Relaxed structures from a DFT study of an O vacancy near the interface of amorphous Al2O3 on amorphous InGa3Zn2O8

They can include metastable forms and reference structures, such as a clean host or a free molecule. Learned potentials proposed many of the starting structures, and made any amorphous part.

A periodic cell (Al104Ga60In20O315Zn40), relaxed in HSE06:
539
Lattice="11 11 0 -11 11 0 0 0 25.3497" pbc="T T T"
Ga -2.631 3.933 0.214
O -3.139 9.357 0.222
O 7.862 9.36 0.224
Ga -2.63 14.934 0.218
O 0.277 9.895 0.269
O 0.278 20.898 0.273
In 2.53 3.894 0.389
In 2.53 14.892 0.39
O -5.389 7.184 0.706
O 5.613 7.186 0.71
Zn -3.478 11.3 0.692
Zn 7.524 11.303 0.695
Zn -7.412 11.686 0.668
Zn 3.589 11.687 0.672
Ga -1.421 9.081 0.922
Ga -5.46 16.236 0.943
Ga 5.54 16.234 0.944
Ga -1.421 20.085 0.924
Ga 3.434 7.326 0.981
Ga 3.434 18.325 0.982
O -2.063 5.489 1.143
O 3.683 5.459 1.117
O -2.063 16.49 1.147
O 3.682 16.459 1.116
In -0.033 6.186 1.233
O 1.507 7.709 1.176
O -5.22 14.184 1.191
O 5.781 14.184 1.192
In -0.032 17.188 1.237
O 1.508 18.712 1.178
O -2.019 2.858 1.592
Zn -0.069 2.884 1.648
O -2.019 13.859 1.595
Zn -0.069 13.881 1.649
O 0.337 0.996 1.726
O -7.724 10.131 1.747
O 3.275 10.131 1.75
O 0.336 11.992 1.724
O -8.037 13.31 1.67
O 2.963 13.31 1.674
Zn -9.564 9.69 1.883
Zn 1.435 9.689 1.881
O -2.026 10.537 2.139
O 8.973 10.541 2.141
O -4.725 11.356 2.192
O 6.275 11.358 2.193
O 0.723 4.489 2.349
O -1.13 7.797 2.327
O -1.132 18.8 2.328
O 0.72 15.487 2.351
Ga -4.959 13.101 2.61
Ga 6.04 13.103 2.614
O -7.076 7.819 2.746
O 3.923 7.82 2.745
O -5.019 5.513 2.782
Zn -2.703 6.417 2.765
O -5.018 16.515 2.781
Zn -2.703 17.421 2.768
O -3.761 8.002 3.102
O 7.237 8.007 3.103
Ga -0.715 11.387 3.12
Ga 10.284 11.391 3.123
Zn -2.319 3.678 3.268
Ga -5.396 7.29 3.312
Ga 5.604 7.293 3.309
Zn -2.321 14.683 3.269
Ga -7.156 9.893 3.457
Ga 3.84 9.896 3.46
In -3.72 10.008 3.468
In 7.278 10.013 3.471
Ga -8.181 13.03 3.453
Ga 2.817 13.03 3.457
O 0.369 9.844 3.587
O 0.368 20.847 3.586
O 0.944 6.741 3.903
O -6.352 13.549 3.855
O -3.722 13.453 3.932
O 4.647 13.549 3.858
O 7.278 13.454 3.933
Zn -6.237 15.584 3.9
Zn 4.762 15.586 3.904
O 0.939 17.741 3.898
Ga -0.297 8.088 3.962
Ga -0.298 19.091 3.961
Ga 1.253 4.832 4.08
O -8.137 11.371 4.141
O 2.856 11.371 4.143
Ga 1.249 15.831 4.08
O -0.999 1.833 4.282
O -2.312 5.242 4.301
Zn 2.801 7.147 4.29
O -0.996 12.826 4.28
O -2.316 16.245 4.304
Zn 2.796 18.145 4.288
O -5.588 9.76 4.389
O 5.409 9.77 4.392
O 1.754 2.967 4.575
O 1.751 13.966 4.578
O 3.096 5.218 4.665
O 3.092 16.218 4.663
O -8.054 8.927 5.007
O 2.946 8.929 5.011
O -2.398 10.673 4.955
O 8.603 10.678 4.956
O -5.876 7.219 5.14
O 5.12 7.228 5.137
Zn -9.411 10.349 5.112
Zn 1.585 10.347 5.118
Ga -2.7 12.52 5.2
Ga 8.297 12.524 5.205
O -0.974 8.032 5.639
Ga -5.531 13.466 5.561
Ga 5.465 13.466 5.565
O -5.104 15.269 5.617
O 5.896 15.269 5.62
O -0.979 19.034 5.635
O 0.519 4.706 5.825
O 0.512 15.705 5.823
Zn -0.302 2.912 5.862
Zn -0.301 13.908 5.861
Ga -6.403 8.847 5.959
Ga 4.599 8.858 5.962
O -4.365 12.172 6.116
O 6.633 12.174 6.119
In -3.199 4.98 6.2
In -3.201 15.98 6.206
Zn 4.798 5.87 6.406
Zn 4.796 16.868 6.417
O -2.253 2.86 6.493
In 2.432 3.869 6.519
O -2.251 13.859 6.485
In 2.426 14.873 6.522
Zn -0.257 6.346 6.59
Zn -0.264 17.346 6.585
In -1.893 9.579 6.706
In 9.101 9.581 6.706
O 0.582 10.304 6.712
O -6.96 13.451 6.742
O 4.035 13.454 6.743
O 0.581 21.309 6.701
O -6.474 10.439 6.983
O 4.522 10.449 6.987
O -3.912 9.182 7.24
O 7.079 9.189 7.232
Ga -4.706 10.822 7.361
Ga 6.291 10.83 7.372
O 0.953 2.482 7.451
O -1.825 5.731 7.463
O 1.306 7.078 7.507
O 0.95 13.483 7.455
O -1.826 16.733 7.466
O 1.31 18.077 7.484
O -4.702 17.029 7.649
O 3.621 5.098 7.732
O -4.698 6.016 7.656
O 3.613 16.099 7.734
O -6.787 8.045 7.77
O 4.209 8.057 7.773
Ga 0.849 8.772 7.807
Zn -9.506 11.612 7.776
Zn 1.49 11.613 7.786
Ga 0.85 19.769 7.784
O -2.134 11.269 8.08
O 8.858 11.267 8.09
O -0.897 8.882 8.498
Ga -6.561 12.924 8.45
Ga 4.433 12.931 8.452
In -2.968 13.21 8.461
In 8.033 13.219 8.476
O -0.893 19.868 8.478
Zn 2.875 6.714 8.697
Ga -7.144 9.78 8.658
Ga 3.852 9.794 8.664
O -4.884 12.157 8.695
O 6.114 12.17 8.7
Zn 2.858 17.704 8.7
In -4.83 7.826 8.779
In 6.166 7.836 8.773
O -8.964 9.528 8.918
O 2.035 9.534 8.937
O -7.854 11.74 8.891
O 3.143 11.747 8.901
Ga -5.564 15.84 8.93
Ga 5.446 15.841 8.947
O -3.892 14.987 9.022
O -3.882 3.993 9.066
Ga 0.361 2.751 9.221
Zn -2.225 5.136 9.232
Ga 0.36 13.752 9.228
Zn -2.222 16.112 9.228
O -1.362 3.219 9.525
O -1.37 14.21 9.518
O -5.541 9.688 9.636
O 5.46 9.704 9.635
O 0.255 0.884 9.705
O 0.255 11.884 9.709
O -6.515 14.304 9.653
O 4.483 14.312 9.652
O 1.604 3.967 9.834
Ga -1.399 10.933 9.781
Ga 9.595 10.944 9.792
O 1.601 14.971 9.84
Ga -1.507 7.923 9.939
Ga -1.503 18.918 9.918
O -6.139 6.305 9.969
O 4.855 6.301 9.962
O -3.223 7.318 9.977
O -3.23 18.352 9.973
O -0.934 6.245 10.363
Zn -9.075 11.059 10.373
Zn 1.924 11.073 10.393
O -0.954 17.236 10.363
O 2.118 6.94 10.645
Zn -4.711 11.228 10.559
Zn 6.28 11.245 10.569
O -2.789 11.99 10.565
O 8.213 12.006 10.572
O 2.091 17.916 10.635
Ga 3.075 3.357 10.823
Ga 3.078 14.374 10.83
O -1.203 9.484 11.008
O -1.199 20.48 10.995
In 0.747 5.43 11.17
In 0.719 16.407 11.192
O -8.041 9.805 11.359
O 2.967 9.831 11.383
O -8.558 12.771 11.538
O 2.44 12.796 11.551
In -1.865 2.592 11.665
In -1.874 13.569 11.663
Zn -3.156 17.335 11.722
Zn -3.15 6.318 11.754
Ga 4.434 6.37 11.763
Ga 4.456 17.37 11.771
Ga 2.207 8.297 11.925
Ga 2.198 19.273 11.907
O -0.027 3.553 11.988
O 3.53 4.681 12.037
O -0.032 14.503 11.988
O 3.57 15.68 12.048
O -5.682 12.002 12.065
O 5.322 12.032 12.076
O -2.813 15.457 12.1
O -2.786 4.457 12.159
O -4.91 6.915 12.422
O 6.079 6.904 12.413
Zn -7.32 11.139 12.546
Zn 3.661 11.202 12.557
O -0.689 1.113 12.84
Ga 1.094 1.565 12.837
Ga 1.063 12.64 12.84
Ga -1.135 20.093 12.849
Ga -1.134 9.114 12.866
O -0.711 12.094 12.858
O 3.505 7.466 12.992
O -2.488 7.853 12.972
O 0.64 8.333 13.018
O 3.505 18.464 12.983
O -2.496 18.841 12.967
O 0.635 19.308 13.001
O 0.619 5.652 13.287
O 0.517 16.622 13.286
Ga -4.83 12.85 13.41
Ga 6.196 12.865 13.42
Ga 6.745 8.245 13.534
O -9.017 11.09 13.541
O 1.961 11.146 13.545
Ga -4.244 8.245 13.556
O 8.039 13.112 13.622
O -2.985 13.164 13.634
O -5.054 14.668 13.628
Al 0.064 4.059 13.703
O 6.003 14.672 13.692
Al -0.127 15.043 13.746
Al -3.166 4.088 13.844
Zn 4.077 4.146 13.774
O -4.419 10.04 13.793
O 6.581 10.035 13.784
Al -3.254 15.079 13.759
Zn 4.127 15.149 13.782
O 1.31 2.874 14.079
O 1.248 13.931 14.105
Al 0.712 7.056 14.289
Al 0.699 18.027 14.269
O 9.736 10.029 14.428
O -1.27 10.029 14.456
O -1.443 4.026 14.608
Ga 9.462 11.949 14.585
Ga -1.534 11.955 14.603
O -3.477 5.606 14.804
Al -7.247 7.491 14.828
Al 3.755 7.495 14.836
O -3.45 16.559 14.775
O 4.231 5.705 15.03
O 4.235 16.707 15.036
O -5.202 7.615 15.102
O 5.812 7.597 15.089
O -7.611 9.296 15.091
O 3.388 9.309 15.083
O -5.473 12.362 15.121
O 5.538 12.359 15.126
Al -8.963 10.483 15.169
Al 2.03 10.497 15.156
O 2.103 17.756 15.24
O 2.108 6.78 15.268
O -0.648 7.283 15.349
Al -4.5 10.848 15.326
Al 6.505 10.843 15.318
O -0.64 18.296 15.342
O 3.322 3.435 15.515
O 3.322 14.43 15.511
Al -5.093 5.793 15.636
Al -5.089 16.777 15.612
Al -2.199 17.5 15.723
Al -2.212 6.499 15.757
O -0.428 1.908 15.89
Al 1.479 2.52 15.855
Al 2.577 5.129 15.898
O -2.91 11.393 15.909
O 8.098 11.373 15.91
O -0.433 12.918 15.902
Al 1.489 13.53 15.855
Al 2.587 16.125 15.903
Al -1.012 20.005 15.936
Al -1.011 8.998 15.959
O 0.716 9.664 16.047
O 0.887 4.284 16.123
O -2.698 8.226 16.1
O -8.667 11.974 16.051
O 2.326 11.975 16.059
O -2.694 19.222 16.08
O 0.706 20.671 16.051
Al -6.176 13.699 16.174
Al 4.831 13.7 16.176
O 0.898 15.279 16.214
Al -1.116 3.571 16.402
O -5.225 9.807 16.521
O 5.779 9.796 16.508
Al -1.075 14.566 16.45
O -5.116 15.114 16.459
O 5.868 15.126 16.488
Al -4.369 8.219 16.745
Al 6.636 8.21 16.727
Al -6.89 9.363 16.728
Al 4.11 9.369 16.72
O -1.948 5.179 16.939
O -1.922 16.167 16.883
O -2.83 2.868 16.956
O -6.896 7.653 17.001
O 4.105 7.655 16.988
O -2.807 13.87 16.958
O -4.221 17.361 17.148
O -4.243 6.378 17.178
Al -3.591 15.414 17.341
Al -3.61 4.413 17.368
Al -2.932 12.213 17.486
Al 8.064 12.208 17.479
O 2.715 5.318 17.633
O -8.048 10.203 17.63
O 2.961 10.204 17.636
O 2.737 16.322 17.641
O 4.405 12.946 17.67
O -6.597 12.95 17.67
O 1.635 2.534 17.812
Al 1.213 9.625 17.777
O 1.638 13.521 17.836
Al 1.203 20.623 17.782
Al -8.227 12.03 17.926
Al 2.777 12.029 17.931
O -0.72 9.113 18.102
O -0.716 20.114 18.116
O -0.603 3.463 18.223
Al 1.26 4.349 18.238
Al 2.961 6.99 18.154
O 1.496 7.961 18.235
Al 1.277 15.349 18.238
Al 2.965 17.991 18.166
O 1.495 18.958 18.234
O -4.362 11.616 18.331
O 6.635 11.607 18.325
O -0.609 14.456 18.259
O -4.071 8.537 18.47
O 6.928 8.522 18.454
O -1.533 11.813 18.489
O 9.461 11.815 18.487
Al 0.023 1.808 18.562
O 0.206 5.741 18.572
O -10.016 11.203 18.604
O 0.984 11.192 18.615
Al 0.033 12.803 18.584
O 0.214 16.733 18.592
Al -3.657 6.835 18.936
Al -3.651 17.823 18.92
Al -1.439 5.063 18.958
Al -0.154 7.436 18.953
Al -1.428 16.054 18.983
Al -0.15 18.433 18.956
O -3.401 4.784 19.086
O -1.913 6.869 19.086
O -3.384 15.782 19.063
O -1.908 17.858 19.072
Al -5.761 12.549 19.213
Al 5.24 12.546 19.214
Al -1.433 10.247 19.346
Al 9.563 10.249 19.346
Al -4.523 10.063 19.396
Al 6.478 10.055 19.381
O -6.182 9.36 19.649
O 4.826 9.351 19.649
O -7.492 11.925 19.667
O 3.512 11.921 19.67
O 3.567 6.814 19.78
O 3.564 17.821 19.794
O 1.956 4.26 20.034
O 1.966 15.258 20.041
O -4.942 6.443 20.097
O 6.061 6.434 20.078
O -4.935 13.913 20.127
O 6.061 13.908 20.13
O -2.931 10.076 20.22
O 8.064 10.06 20.213
O 0.563 1.889 20.273
O 0.569 12.88 20.293
Al -9.925 11.146 20.489
Al 1.082 11.134 20.497
Al -4.765 15.698 20.519
Al 6.236 15.699 20.522
Al -5.995 7.838 20.641
Al 5.008 7.828 20.636
O -8.809 9.738 20.59
O 2.202 9.732 20.596
O -5.17 11.467 20.624
O 5.832 11.46 20.622
O -1.127 4.707 20.681
O 0.285 7.492 20.671
Al -7.135 10.459 20.677
Al 3.877 10.457 20.678
O -1.128 15.708 20.701
O 0.28 18.493 20.677
Al 3.026 5.488 20.787
O -0.465 10.311 20.784
Al 3.028 16.49 20.797
O -0.472 21.324 20.784
Al 1.402 3.056 21.22
Al 1.41 14.054 21.225
O 4.454 4.596 21.371
O 4.456 15.594 21.378
Al 0.143 5.825 21.529
Al 1.826 8.139 21.53
Al -4.33 12.823 21.479
Al 6.669 12.819 21.478
Al 0.147 16.826 21.542
Al 1.823 19.145 21.531
O -4.652 8.602 21.599
O 6.351 8.578 21.604
O 1.903 6.247 21.912
O -7.313 8.226 21.886
O 3.691 8.207 21.883
Al -3.291 9.577 21.885
Al 7.705 9.567 21.882
O 1.906 17.256 21.919
O -3.728 4.877 22.031
O 8.342 13.346 21.976
O -2.659 13.351 21.98
O -3.73 15.882 22.029
Al -2.042 4.217 22.143
O 2.774 13.44 22.24
O -8.23 13.451 22.237
Al -2.048 15.215 22.153
O -9.897 11.383 22.283
O 1.106 11.368 22.292
O 0.516 3.995 22.387
O 0.532 15 22.393
O -6.991 10.943 22.476
O 4.013 10.934 22.479
Al -0.281 10.162 22.598
Al -6.782 14.386 22.643
Al 4.22 14.378 22.645
Al -0.283 21.169 22.596
O -1.813 9.055 22.722
O -1.812 20.055 22.719
O -1.117 6.036 22.769
O -3.797 11.1 22.849
O 7.203 11.093 22.847
O 5.711 13.446 22.839
O -5.29 13.454 22.837
O -1.112 17.037 22.783
O 0.901 8.804 23.036
Al -8.429 11.829 23.035
Al 2.575 11.82 23.038
O 0.901 19.815 23.037
Al -4.349 5.77 23.436
O -5.914 6.406 23.418
O 5.083 6.397 23.428
Al -4.348 16.773 23.439
Al -1.668 7.471 23.544
Al -6.708 7.923 23.482
Al 4.296 7.918 23.481
Al -5.531 10.812 23.511
Al 5.472 10.81 23.515
Al -2.472 12.357 23.462
Al 8.527 12.354 23.459
Al -1.667 18.475 23.548
O -1.674 3.778 23.936
O -0.971 11.475 23.871
O 10.03 11.476 23.871
O -1.672 14.776 23.939
O -3.34 7.11 24.028
O -3.34 18.111 24.032
Al 0.091 3.977 24.056
O 5.466 9.149 24.138
O -5.536 9.152 24.138
Al 0.094 14.98 24.059
O -6.892 14.48 24.404
O 4.109 14.478 24.405
O 2.965 8.025 24.637
O 2.963 19.027 24.638
O -8.844 11.566 24.69
O 2.159 11.563 24.694
O -4.307 4.586 24.823
Al 1.128 8.384 24.778
Al -5.233 13.592 24.758
Al 5.767 13.59 24.76
O -4.303 15.586 24.824
Al 1.128 19.389 24.779
O -5.823 11.862 24.897
O 5.178 11.86 24.901
O -3.416 12.908 24.862
O 7.584 12.907 24.861
O 0.969 5.154 25.012
O -0.663 7.704 24.991
Al -4.348 8.189 25.049
O 0.97 16.154 25.017
O -0.662 18.709 24.994
O 0.564 2.601 25.059
Al 6.653 8.191 25.053
O 0.566 13.601 25.059
Al 0.443 0.756 25.211
Al 0.444 11.755 25.209
